Relaxed structures: amorphous Pb50Bi25Ti25 oxide

A learned potential made each cell by melting and quenching, and DFT then relaxed it at 0 K.

A cell of the glass, with its volume free (Bi10O58Pb21Ti11), relaxed in r2SCAN+rVV10:
100
Lattice="11.9325 0 0 0 11.9325 0 0 0 11.9325" pbc="T T T"
O 7.91 4.25 0.239
O 8.464 0.602 0.284
O 10.572 2.39 0.274
Pb 1.65 2.629 0.466
O 5.32 8.336 0.537
O 0.96 5.528 0.615
Bi 6.75 5.967 1.012
Pb 10.059 7.7 1.063
O 4.092 10.955 1.092
Pb 3.096 5.717 1.321
Pb 10.049 4.4 1.357
Ti 9.681 1.155 1.576
Bi 3.04 9.187 1.648
O 11.2 0.2 1.901
Pb 6.138 10.107 1.863
O 1.222 10.258 2.171
Pb 4.55 2.401 2.339
O 2.596 3.835 2.318
O 1.739 1.29 2.419
O 8.548 8.65 2.374
O 9.235 2.613 2.575
O 8.149 5.701 2.703
O 8.814 11.796 2.985
O 5.566 4.334 3.134
Ti 0.954 11.797 3.121
Bi 10.202 10.133 3.332
O 6.573 1.752 3.409
O 4.499 9.621 3.441
O 4.734 7.004 3.486
Pb 0.601 7.046 3.713
Bi 7.554 3.82 3.955
Pb 1.67 3.176 4.162
Bi 7.892 7.506 4.161
Ti 7.725 0.683 4.264
O 3.725 2.116 4.454
Ti 4.965 5.6 4.546
O 11.464 11.59 4.522
O 2.12 11.451 4.568
O 9.825 6.624 4.704
O 2.353 8.038 4.768
Ti 4.086 8.352 4.916
O 11.57 8.633 4.925
Bi 4.291 11.668 4.929
O 9.07 9.484 5.019
O 3.465 4.621 5.105
O 6.769 5.629 5.146
O 0.669 5.418 5.223
O 8.608 1.867 5.345
O 6.766 11.506 5.267
Pb 11.012 1.316 5.948
O 4.631 6.924 6.016
Bi 10.432 5.045 6.084
O 4.108 9.816 6.123
Pb 1.193 10.022 6.113
Ti 4.096 2.786 6.208
Ti 10.208 8.151 6.196
O 5.772 3.352 6.393
Pb 2.338 5.738 6.736
O 8.34 7.755 6.697
O 3.968 0.958 6.852
Pb 8.103 10.321 6.976
O 8.556 4.474 7.183
O 9.681 0.208 7.317
Pb 6.859 6.16 7.333
O 10.908 6.725 7.253
O 10.607 9.496 7.348
Pb 7.648 2.389 7.418
O 2.892 3.474 7.399
O 0.403 0.045 7.464
Pb 5.18 10.822 8.398
Pb 2.202 1.119 8.517
Ti 10.849 11.288 8.544
O 3.108 10.996 9.243
O 9.241 10.455 9.334
O 5.265 8.792 9.42
Pb 10.375 8.322 9.489
Bi 2.044 8.83 9.505
O 0.133 9.946 9.466
O 1.554 4.666 9.821
O 8.622 2.72 9.85
Bi 3.707 4.819 9.858
O 11.048 0.493 9.986
Bi 10.699 2.626 10.109
Pb 8.43 5.378 10.141
O 0.511 7.472 10.381
O 3.351 6.891 10.515
O 5.947 6.085 10.618
O 5.416 11.736 10.615
O 10.685 5.018 10.814
Ti 5.052 7.67 10.76
Ti 0.473 5.707 10.852
Ti 3.733 11.415 11.15
Pb 8.177 10.402 11.232
O 2.815 0.992 11.251
Pb 7.05 2.138 11.356
O 2.579 9.654 11.384
Pb 0.12 11.002 11.728
O 3.689 4.073 11.797
O 8.302 7.008 11.853
O 10.204 9.621 11.89

A cell of the glass, with its volume free (Bi10O56Pb21Ti10), relaxed in r2SCAN+rVV10:
97
Lattice="12.0131 0 0 0 12.0131 0 0 0 12.0131" pbc="T T T"
O 8.509 8.726 0.099
O 3.411 4.63 0.255
Pb 11.071 5.245 0.474
O 0.644 3.437 0.668
Bi 11.465 1.415 0.843
O 2.24 9.337 0.878
Pb 4.775 3.044 1.011
O 6.176 10.581 1.096
Pb 8.447 10.946 1.104
Pb 2.841 11.649 1.234
Pb 8.02 4.445 1.669
O 4.151 7.401 1.657
O 5.863 4.697 1.961
Bi 6.152 8.298 1.971
O 1.151 1.094 2.068
O 11.014 11.571 2.146
Pb 10.02 8.003 2.294
O 10.712 2.669 2.413
O 8.545 6.433 2.523
O 8.315 9.399 2.878
O 3.693 2.747 3.04
O 7.761 0.062 3.104
Pb 2.541 8.687 3.143
Pb 1.025 3.009 3.221
O 1.934 10.918 3.228
Bi 5.614 11.623 3.182
Pb 4.306 5.606 3.272
O 4.774 9.485 3.263
Ti 0.251 11.632 3.47
O 8.13 3.667 3.718
O 6.123 7.075 3.897
Bi 9.263 1.956 4.043
O 0.105 1.162 4.51
O 10.429 7.748 4.602
O 11.655 10.379 4.741
Bi 8.492 10.549 4.7
Ti 4.169 2.492 4.775
Pb 8.221 6.228 4.795
O 5.29 1.149 4.92
O 6.399 10.68 4.986
O 3.409 7.287 5.196
O 4.893 4.017 5.53
Bi 5.453 8.356 5.552
O 2.653 2.007 5.684
Ti 11.322 8.831 5.704
O 7.79 8.577 5.838
O 9.788 2.927 5.957
O 8.016 1.027 6.117
Pb 11.363 4.592 6.103
O 0.882 8.131 6.384
Bi 1.071 0.863 6.497
Ti 2.331 7.011 6.592
O 1.733 5.313 6.67
O 5.991 6.433 6.684
Pb 6.103 0.154 6.938
Ti 5.975 4.624 6.952
Ti 8.36 2.551 7.112
O 0.39 2.771 7.094
O 7.839 4.425 7.124
O 10.225 9.258 7.08
O 6.346 2.468 7.624
Ti 7.808 9.043 7.659
Pb 2.665 3.625 7.812
O 6.02 9.053 7.908
O 8.105 10.807 7.885
O 3.278 7.436 8.108
O 10.781 4.711 8.24
Pb 10.246 11.192 8.237
O 5.079 4.679 8.512
O 1.828 0.98 8.655
O 9.182 2.203 8.709
Pb 2.896 9.636 8.916
Pb 5.41 7.097 9.072
O 8.262 7.971 9.122
Bi 11.461 2.956 9.239
Pb 8.741 5.192 9.398
Pb 0.359 6.656 9.446
Bi 5.511 2.604 9.6
O 1.309 4.156 9.63
O 10.193 10.034 10.122
O 6.664 0.858 10.192
Ti 2.369 0.703 10.334
O 1.356 8.72 10.256
O 3.866 11.712 10.392
O 7.156 3.607 10.475
O 4.283 8.808 10.519
Ti 9.333 8.474 10.557
Pb 5.904 10.689 10.685
O 10.27 3.995 10.835
O 10.489 7.086 10.774
Pb 8.486 1.886 10.885
O 2.635 2.297 11.13
O 1.138 11.836 11.45
Ti 1.892 4.088 11.49
O 1.023 5.883 11.53
Bi 2.977 7.616 11.797
Pb 0.135 9.781 11.795

A cell of the glass, with its volume free (Bi12O59Pb21Ti10), relaxed in r2SCAN+rVV10:
102
Lattice="12.0478 0 0 0 12.0478 0 0 0 12.0478" pbc="T T T"
Bi 6.458 2.783 0.235
Pb 4.867 6.062 0.349
O 4.226 2.713 0.392
O 10.476 2.089 0.73
O 9.961 7.002 0.844
Ti 8.482 5.977 0.875
Bi 9.195 0.429 0.975
Pb 0.549 0.861 1.038
O 1.782 4.945 0.961
O 5.485 9.551 1.31
Pb 3.265 9.165 1.486
O 3.604 0.061 1.649
Bi 9.355 9.031 1.639
O 10.95 11.445 1.591
Pb 6.012 11.712 1.882
Bi 2.978 3.44 2.235
Bi 10.954 3.956 2.161
O 5.001 4.731 2.315
O 7.811 7.603 2.304
O 0.719 2.76 2.397
O 8.467 4.984 2.504
O 4.156 7.383 2.728
O 8.397 1.201 2.754
O 7.881 10.24 2.978
O 1.212 0.233 3.157
Pb 1.113 6.679 3.279
O 2.739 10.076 3.399
Bi 6.279 8.687 3.469
O 10.113 8.704 3.547
Ti 3.213 11.944 3.496
Pb 0.156 10.342 3.65
Ti 4.439 5.874 3.694
O 10.471 2.595 3.812
Pb 6.928 3.517 3.784
O 2.716 5.13 3.765
O 11.498 5.337 3.812
O 5.085 11.421 3.827
O 3.259 1.857 3.997
Bi 8.833 6.53 4.134
O 6.366 6.442 4.192
Ti 9.36 1.253 4.401
O 10.057 11.551 4.379
Pb 0.676 1.882 4.568
Ti 8.958 9.94 4.751
O 7.887 8.379 5.119
O 5.165 4.343 5.224
O 7.912 1.928 5.331
O 4.095 6.741 5.54
O 2.957 11.772 5.535
O 8.009 4.868 5.569
O 1.079 6.752 5.614
O 0.357 11.29 5.726
Pb 5.974 0.186 5.832
O 7.805 10.959 5.844
Pb 3.525 9.436 5.862
Pb 11.842 4.872 6.111
O 10.393 1.273 6.168
Pb 3.714 2.593 6.161
O 10.153 9.725 6.174
Bi 6.141 5.878 6.293
Ti 2.755 6.129 6.64
Ti 10.689 11.588 6.635
O 2.093 4.409 6.689
Pb 8.871 3.245 7.029
Ti 1.737 11.768 7.004
Pb 0.122 8.297 7.106
O 5.396 10.094 7.065
O 2.116 1.388 7.628
O 2.293 7.615 7.659
Pb 7.91 9.632 7.723
O 11.118 6.431 7.787
O 2.557 10.422 7.86
O 9.436 11.409 8.138
O 12.027 11.805 8.057
O 4.023 5.809 8.176
O 5.19 0.708 8.272
O 6.977 3.341 8.428
Pb 0.53 2.604 8.671
Bi 4.691 10.761 8.959
Bi 7.129 1.068 9.221
Pb 4.224 3.727 9.379
O 9.968 4.126 9.367
O 6.843 10.785 9.502
Pb 7.603 5.16 9.721
Bi 3.131 7.192 9.657
Pb 10.822 11.454 9.836
Bi 10.897 6.008 9.915
O 0.956 5.876 9.973
O 10.927 1.612 10.084
O 5.052 8.24 10.156
O 1.917 2.903 10.522
O 3.293 5.266 10.763
O 5.853 1.214 10.961
Ti 10.053 3.008 10.959
O 5.926 4.343 10.959
O 8.377 2.127 11.072
Ti 1.462 4.552 11.279
Pb 6.705 8.97 11.343
Pb 3.505 0.952 11.44
O 11.603 4.175 11.423
O 8.855 4.606 11.753
O 7.119 6.698 11.907

A cell of the glass, with its volume free (Bi10O58Pb21Ti11), relaxed in r2SCAN+rVV10:
100
Lattice="11.9656 0 0 0 11.9656 0 0 0 11.9656" pbc="T T T"
O 4.536 2.824 0.02
Pb 1.258 6.925 0.095
Ti 7.522 6.384 0.306
Pb 10.528 4.822 0.424
Ti 8.271 10.454 0.617
O 9.855 9.526 0.657
Pb 6.678 1.66 0.763
Pb 1.744 3.296 0.826
Ti 4.488 7.524 0.808
Bi 10.583 1.226 0.916
Pb 1.767 11.576 0.9
O 0.468 8.869 1.091
O 4.374 9.339 1.35
O 6.189 7.117 1.388
O 5.296 11.929 1.448
O 8.739 6.216 1.529
O 0.134 5.817 1.686
O 11.442 3.064 1.801
O 2.999 7.111 1.829
O 11.714 0.019 2.277
O 7.788 10.631 2.316
O 1.959 1.48 2.364
O 9.126 1.455 2.479
Pb 10.913 9.349 2.74
Bi 5.553 10.412 3.041
Bi 2.482 8.889 3.098
Pb 4.023 1.545 3.358
Pb 4.403 5.036 3.528
Pb 9.719 3.171 3.682
Pb 7.45 6.478 3.688
Ti 0.733 1.012 3.795
Bi 0.284 5.617 3.788
O 3.514 11.277 3.793
O 0.567 7.73 3.936
O 4.398 8.339 3.907
O 2.213 4.864 4.022
O 8.425 8.333 4.242
Pb 8.903 11.662 4.173
O 11.561 2.221 4.586
O 0.637 11.396 4.673
O 6.673 11.808 4.832
O 2.26 1.526 4.955
O 4.47 3.427 5.113
O 5.381 6.19 5.211
O 2.188 9.075 5.404
O 8.978 1.816 5.484
Bi 2.577 11.247 5.796
Pb 2.486 3.53 5.971
Bi 4.363 8.147 6.043
Ti 0.461 8.153 5.953
O 10.538 8.414 6.016
Ti 8.447 8.378 6.063
O 4.666 10.343 6.112
O 7.911 6.476 6.2
O 8.406 10.301 6.304
Ti 6.492 10.729 6.336
O 0.74 6.519 6.401
O 6.536 8.747 6.451
Pb 7.154 2.022 6.736
Pb 10.826 1.475 6.755
Pb 10.013 5.44 6.766
Bi 6.268 5.275 7.035
O 8.202 4.16 7.582
O 0.649 9.267 7.56
Pb 10.397 10.086 7.77
O 6.489 11.789 7.809
O 11.025 3.437 8.005
O 8.905 8.224 8.123
O 8.781 1.486 8.401
O 5.676 6.781 8.537
O 3.369 8.735 8.528
O 1.878 2.682 8.833
O 10.302 5.913 8.921
Ti 1.84 9.65 8.927
Bi 0.717 4.456 8.97
O 2.031 11.434 9.024
Pb 6.869 8.64 9.136
Pb 9.159 3.513 9.453
O 4.806 4.096 9.498
Bi 3.776 6.84 9.537
Bi 7.83 11.94 9.602
Pb 0.513 0.979 9.737
Pb 3.888 1.863 9.812
Ti 9.829 7.422 9.864
O 10.398 9.264 9.911
O 6.419 1.194 10.498
O 1.155 9.003 10.457
O 8.141 7.22 10.697
O 0.218 3.978 10.936
O 4.533 8.178 10.992
Ti 5.167 4.331 11.233
O 10.97 7.181 11.252
O 1.814 1.4 11.484
Ti 11.471 9.468 11.462
O 6.913 9.941 11.497
Pb 4.78 10.659 11.485
O 11.816 11.221 11.501
O 6.938 4.724 11.726
O 4.183 5.789 11.72
O 8.621 0.16 11.93

A cell of the glass, with its volume free (Bi10O58Pb21Ti11), relaxed in r2SCAN+rVV10:
100
Lattice="11.9739 0 0 0 11.9739 0 0 0 11.9739" pbc="T T T"
Ti 1.384 0.514 0.047
O 11.773 1.611 0.126
O 4.401 7.368 0.148
O 7.343 9.737 0.093
O 0.25 8.072 0.392
O 4.852 10.113 0.517
O 3.226 0.588 0.579
O 11.782 4.75 0.642
O 9.71 6.932 0.638
O 8.586 0.163 0.711
Pb 5.523 5.507 0.66
Pb 9.73 2.154 0.999
Pb 2.55 8.469 0.974
Ti 11.582 6.451 1.21
O 1.09 11.495 1.678
Pb 2.078 4.234 1.751
O 6.029 0.428 1.937
O 1.591 6.404 1.879
Pb 3.982 11.353 2.287
O 6.109 6.835 2.591
O 10.526 0.645 2.677
O 4.272 4.783 2.672
Bi 6.31 2.619 2.788
Pb 8.53 5.79 2.827
O 10.966 6.379 2.905
Pb 8.494 11.75 3.012
Ti 0.225 0.192 3.123
O 8.183 1.948 3.376
O 0.971 1.723 3.801
Ti 5.151 5.923 3.789
Bi 11.158 3.512 4.005
Pb 1.349 6.94 4.009
O 6.52 4.59 4.235
O 5.449 1.686 4.42
O 3.559 6.697 4.522
Pb 3.227 2.524 4.661
O 0.798 4.783 4.656
O 8.378 6.992 4.73
O 0.151 11.212 4.682
O 9.57 4.666 4.99
Pb 7.148 8.937 5.253
O 4.649 9.644 5.357
O 3.087 0.39 5.478
Pb 10.476 6.748 5.544
O 10.996 2.263 5.713
O 5.93 6.893 5.716
Pb 7.03 1.686 6.023
Bi 0.694 0.872 6.127
Bi 7.508 5.342 6.07
O 9.884 9.357 6.289
Ti 4.209 11.172 6.306
Pb 3.982 7.819 6.427
Pb 0.178 9.535 6.443
O 2.205 2.995 6.643
O 5.838 11.901 6.838
Pb 1.567 5.083 6.917
O 5.904 3.402 7.079
Pb 9.941 3.054 7.509
O 9.158 6.83 7.522
O 11.359 5.124 7.62
O 7.476 9.127 7.55
O 11.813 11.356 7.632
O 3.298 10.513 7.683
Ti 9.356 8.772 7.909
O 9.007 0.721 7.992
O 11.24 8.141 8.197
O 11.764 2.1 8.614
Pb 7.259 11.237 8.597
Bi 2.334 2.052 8.698
Ti 5.756 3.701 8.837
Ti 10.731 6.338 8.839
Pb 6.545 7.133 8.926
O 7.419 4.726 8.954
O 1.868 4.14 9.099
Bi 10.635 0.184 9.249
O 4.804 5.283 9.235
O 4.335 2.48 9.333
O 9.4 10.161 9.251
O 0.292 6.569 9.93
O 9.809 5.17 10.031
O 9.29 7.673 9.982
O 5.415 9.009 9.97
Pb 3.522 10.604 9.967
Bi 2.852 5.831 10.072
O 6.752 2.646 10.181
Ti 8.256 3.685 10.303
Bi 0.367 8.727 10.297
O 9.673 2.498 10.49
O 2.467 8.647 10.563
Bi 11.866 3.347 10.665
O 1.236 11.305 10.727
O 1.967 2.136 10.93
Ti 8.777 6.349 11.218
O 7.009 7.117 11.313
Pb 4.198 2.481 11.592
Pb 9.476 9.516 11.567
Ti 5.729 8.644 11.671
O 8.067 4.629 11.843
O 3.174 4.671 11.794
Bi 6.599 11.773 11.959

A cell of the glass, with its volume free (Bi10O56Pb21Ti10), relaxed in r2SCAN+rVV10:
97
Lattice="12.0369 0 0 0 12.0369 0 0 0 12.0369" pbc="T T T"
O 7.063 6.032 0.116
Pb 3.689 8.907 0.22
O 1.906 10.656 0.241
Pb 9.723 0.328 0.443
Pb 8.532 7.77 0.404
O 1.888 1.114 0.565
O 11.565 2.723 0.701
O 10.745 10.341 0.77
O 7.687 10.646 0.861
O 9.117 4.346 1.048
O 2.889 6.945 0.95
Pb 5.623 1.105 1.685
Pb 11.247 4.697 1.663
Pb 2.313 3.091 1.835
O 4.657 3.635 1.817
Ti 2.3 11.571 1.964
O 3.224 10.082 2.408
Ti 7.296 10.111 2.518
O 3.539 0.823 2.628
Pb 8.483 2.869 2.617
O 10.198 0.205 2.764
O 6.094 8.724 2.754
Bi 11.057 10.313 2.931
O 0.878 11.686 3.037
Pb 2.902 7.047 3.079
Bi 7.023 6.614 3.211
O 6.309 11.438 3.229
O 10.363 3.686 3.505
Ti 5.298 3.933 3.53
O 1.686 5.16 3.492
O 5.019 5.976 3.455
O 8.825 9.845 3.531
O 7.16 4.407 3.704
O 5.76 2.155 3.809
Pb 4.746 10.032 4.212
Pb 11.629 1.319 4.251
O 1.814 2.47 4.376
Pb 3.76 1.402 4.797
O 3.981 3.754 4.823
Ti 1.922 4.26 5.015
O 7.451 7.077 5.223
O 10.953 11.232 5.228
Pb 10.224 4.941 5.401
Bi 8.641 11.147 5.355
O 6.795 9.902 5.675
O 0.299 4.319 5.941
O 2.76 5.499 6.249
Pb 4.298 7.314 6.228
Bi 7.642 2.47 6.383
O 9.582 3.193 6.604
Ti 7.856 8.209 6.57
O 9.194 9.573 6.68
O 1.181 0.444 7.063
Pb 11.757 10.683 7.196
O 7.964 0.606 7.442
Bi 4.439 4.013 7.426
O 3.647 10.391 7.394
Bi 1.041 6.419 7.509
Bi 0.009 2.364 7.618
O 5.133 5.951 7.659
O 2.584 7.922 7.714
O 6.355 8.376 7.659
Pb 5.882 10.563 7.693
O 2.188 2.945 7.82
O 8.732 7.116 7.81
O 6.604 3.319 8.002
Bi 2.996 0.483 8.083
O 10.777 0.476 8.145
Ti 9.128 0.588 8.941
Ti 3.051 9.225 8.988
O 11.816 7.312 9.082
O 1.814 5.383 9.211
Bi 9.816 8.152 9.317
Pb 6.113 7.106 9.48
O 4.142 3.762 9.607
O 4.692 8.974 9.622
O 2.405 11.015 9.595
O 0.18 2.962 9.718
Ti 2.287 3.579 9.706
Pb 6.238 1.996 9.864
O 8.594 2.002 9.896
O 8.905 11.19 9.984
O 2.365 1.523 10.057
O 2.155 8.458 10.457
O 7.682 8.587 10.572
Pb 6.852 10.613 10.818
O 9.734 6.718 10.931
Pb 0.929 6.599 10.986
Pb 0.025 10.276 10.975
O 11.72 0.47 11.087
Bi 8.362 4.596 11.132
Ti 2.726 0.079 11.231
Ti 0.498 2.074 11.366
O 6.549 3.424 11.492
O 1.922 3.678 11.507
O 4.354 12.021 11.793
Pb 4.914 4.971 11.937
